Relaxed structures: Fm-3m Ag(111) on Pc Ag2ZnSiS4(010)

14 cells of Ag(111) on 2 of Ag2ZnSiS4(010), with [2-1-1] along [001]; the film is strained by +2.4% and −2.8% in the plane and +0.3% along its normal. The learned potential PET-MAD placed the film on the substrate, for up to three pairs of terminations. DFT then relaxed up to 6 Å on each side of the interface, with the rest of the substrate held and the rest of the film rigid, and the same atoms of each slab alone.

The interface (Ag94S48Si12Zn12), relaxed in r2SCAN+rVV10:
166
Lattice="6.3372 7.8577 0 -6.4669 7.8577 0 0 0 43.2" pbc="T T F"
S -2.709 6.219 6.891
S 3.693 6.219 6.891
S -2.426 9.695 7.215
S 3.976 9.695 7.215
Ag -0.472 5.83 7.771
S -5.384 7.921 7.818
S 1.018 7.921 7.818
Ag -0.537 13.687 7.771
Zn -0.246 1.883 7.956
Si -3.228 7.889 8.031
Si 3.174 7.889 8.031
Zn -0.311 9.741 7.956
Ag -3.052 4.118 8.244
Ag -3.117 11.976 8.244
S 0.747 3.829 8.589
S 0.682 11.687 8.589
S -2.614 7.838 10.117
S 3.788 7.838 10.117
Ag -0.065 7.834 10.172
Ag -0.129 15.692 10.172
Si 0.008 3.986 10.594
Si -0.057 11.844 10.594
S -2.123 4.074 10.664
S -2.188 11.932 10.664
S 0.851 5.757 11.419
Zn -3.211 5.993 11.369
Zn 3.191 5.993 11.369
Ag -3.381 9.839 11.428
Ag 3.022 9.839 11.428
S 0.786 13.615 11.419
S 0.596 2.172 11.564
S 0.531 10.03 11.564
S -2.624 6.128 13.641
S 3.778 6.128 13.641
Zn -0.024 2.027 13.814
Ag -0.141 5.905 13.775
S -2.413 9.647 13.798
S 3.99 9.647 13.798
Zn -0.089 9.884 13.814
Ag -0.206 13.762 13.775
S -5.376 7.997 14.566
S 1.026 7.997 14.566
Si -3.25 7.895 14.665
Si 3.152 7.895 14.665
Ag -3.233 3.929 14.869
Ag 3.169 3.929 14.869
S 0.648 3.872 15.041
S 0.583 11.729 15.041
S -2.586 7.801 16.692
S 3.817 7.801 16.692
Ag 0 0 16.864
Ag -0.065 7.858 16.864
Si -0.017 3.966 17.068
Si -0.082 11.823 17.068
S -2.143 4.068 17.167
S -2.207 11.926 17.167
S 0.821 5.719 17.935
Zn -3.257 5.955 17.919
Zn 3.145 5.955 17.919
S 0.756 13.576 17.935
Ag -3.375 9.834 17.958
Ag 3.027 9.834 17.958
S 0.61 2.199 18.092
S 0.545 10.057 18.092
S 3.726 6.131 20.175
S -2.675 6.172 20.18
Ag -0.262 13.977 20.235
Zn -0.031 2.05 20.344
Ag -0.197 6.014 20.27
S -2.449 9.685 20.338
S 3.979 9.655 20.318
Zn -0.116 9.901 20.331
S 0.989 8.042 21.141
Si -3.289 7.941 21.219
Si 3.118 7.912 21.19
S -5.421 8.068 21.239
Ag 2.989 11.782 21.294
S 0.482 11.838 21.427
S 0.627 3.95 21.49
Ag 3.145 3.947 21.473
S 3.802 7.799 23.211
S -2.614 7.852 23.253
Si -0.05 3.988 23.511
Ag -0.098 7.789 23.507
Si -0.058 11.78 23.487
S -2.183 4.072 23.553
Ag -0.157 15.656 23.646
S -2.182 11.955 23.731
S 0.652 10.031 24.419
S 0.82 13.496 24.425
S 0.824 5.68 24.486
Zn -3.152 5.956 24.508
Ag -3.398 9.905 24.538
S 0.521 2.241 24.592
Ag 3.234 9.822 24.63
Zn 3.31 6.063 24.704
Ag -1.106 1.591 26.794
Ag 4.799 6.653 26.848
Ag -0.223 7.21 26.843
Ag -2.102 11.68 26.798
Ag -0.658 4.42 26.921
Ag -5.218 7.776 26.911
Ag 2.561 8.313 26.896
Ag 0.22 10.017 26.916
Ag 0.654 12.842 26.942
Ag 1.678 2.727 26.963
Ag 2.12 5.542 26.99
Ag -2.908 6.127 27.028
Ag -2.493 8.858 26.955
Ag 2.99 11.197 26.989
Ag 0.005 2.84 29.23
Ag 0.457 5.655 29.248
Ag 5.921 7.901 29.196
Ag 0.894 8.456 29.212
Ag 3.639 9.585 29.231
Ag -1.397 10.173 29.227
Ag -0.989 12.96 29.214
Ag 2.759 3.961 29.251
Ag -2.267 4.548 29.29
Ag -4.594 6.215 29.285
Ag 3.188 6.784 29.296
Ag -1.808 7.364 29.296
Ag -4.15 9.015 29.271
Ag 1.311 11.271 29.258
Ag 0.678 1.299 31.598
Ag -1.623 2.983 31.598
Ag 1.112 4.105 31.598
Ag 3.846 5.228 31.598
Ag -1.188 5.789 31.598
Ag 1.546 6.911 31.598
Ag -3.489 7.473 31.598
Ag 4.28 8.034 31.598
Ag -0.754 8.595 31.598
Ag 1.98 9.718 31.598
Ag -3.055 10.279 31.598
Ag -0.32 11.402 31.598
Ag 2.414 12.524 31.598
Ag 0.114 14.208 31.598
Ag -0.975 1.432 33.944
Ag 1.76 2.554 33.944
Ag -0.541 4.238 33.944
Ag 2.194 5.361 33.944
Ag -2.841 5.922 33.944
Ag 4.928 6.483 33.944
Ag -0.107 7.044 33.944
Ag -5.141 7.606 33.944
Ag 2.628 8.167 33.944
Ag -2.407 8.728 33.944
Ag 0.328 9.851 33.944
Ag 3.062 10.973 33.944
Ag -1.973 11.534 33.944
Ag 0.762 12.657 33.944
Ag 0.108 2.693 36.312
Ag 2.842 3.815 36.312
Ag -2.192 4.377 36.312
Ag 0.542 5.499 36.312
Ag -4.493 6.06 36.312
Ag 3.277 6.622 36.312
Ag -1.758 7.183 36.312
Ag 6.011 7.744 36.312
Ag 0.976 8.306 36.312
Ag -4.059 8.867 36.312
Ag 3.711 9.428 36.312
Ag -1.324 9.989 36.312
Ag 1.41 11.112 36.312
Ag -0.89 12.796 36.312

The strained slab of Fm-3m Ag(111) alone (Ag70), relaxed in r2SCAN+rVV10:
70
Lattice="6.3372 7.8577 0 -6.4669 7.8577 0 0 0 23.04" pbc="T T F"
Ag -1.088 1.603 6.841
Ag 1.647 2.725 6.841
Ag -0.653 4.41 6.841
Ag 2.08 5.531 6.841
Ag -2.954 6.093 6.841
Ag 4.815 6.654 6.841
Ag -0.219 7.216 6.841
Ag -5.255 7.776 6.84
Ag 2.515 8.337 6.84
Ag -2.52 8.899 6.841
Ag 0.215 10.022 6.839
Ag 2.949 11.144 6.84
Ag -2.086 11.705 6.841
Ag 0.648 12.828 6.84
Ag 0.008 2.852 9.183
Ag 2.743 3.974 9.183
Ag -2.292 4.535 9.183
Ag 0.442 5.658 9.183
Ag -4.593 6.219 9.182
Ag 3.177 6.78 9.183
Ag -1.858 7.341 9.183
Ag 5.911 7.903 9.182
Ag 0.876 8.465 9.182
Ag -4.159 9.025 9.182
Ag 3.611 9.587 9.183
Ag -1.424 10.147 9.182
Ag 1.311 11.271 9.182
Ag -0.99 12.954 9.183
Ag 0.664 1.292 11.523
Ag -1.637 2.976 11.523
Ag 1.098 4.099 11.523
Ag 3.832 5.221 11.523
Ag -1.202 5.783 11.523
Ag 1.532 6.905 11.523
Ag -3.503 7.466 11.523
Ag 4.266 8.028 11.523
Ag -0.768 8.589 11.523
Ag 1.966 9.711 11.523
Ag -3.069 10.273 11.523
Ag -0.334 11.395 11.523
Ag 2.4 12.518 11.523
Ag 0.1 14.202 11.523
Ag -0.989 1.425 13.869
Ag 1.746 2.548 13.869
Ag -0.555 4.232 13.869
Ag 2.18 5.354 13.869
Ag -2.855 5.915 13.869
Ag 4.914 6.477 13.869
Ag -0.121 7.038 13.869
Ag -5.155 7.599 13.869
Ag 2.614 8.161 13.869
Ag -2.421 8.722 13.869
Ag 0.314 9.844 13.869
Ag 3.048 10.967 13.869
Ag -1.987 11.528 13.869
Ag 0.748 12.651 13.869
Ag 0.094 2.687 16.236
Ag 2.828 3.809 16.236
Ag -2.206 4.37 16.236
Ag 0.528 5.493 16.236
Ag -4.507 6.054 16.236
Ag 3.263 6.615 16.236
Ag -1.772 7.177 16.236
Ag 5.997 7.738 16.236
Ag 0.962 8.299 16.236
Ag -4.073 8.86 16.236
Ag 3.697 9.422 16.236
Ag -1.338 9.983 16.236
Ag 1.396 11.105 16.236
Ag -0.904 12.789 16.236
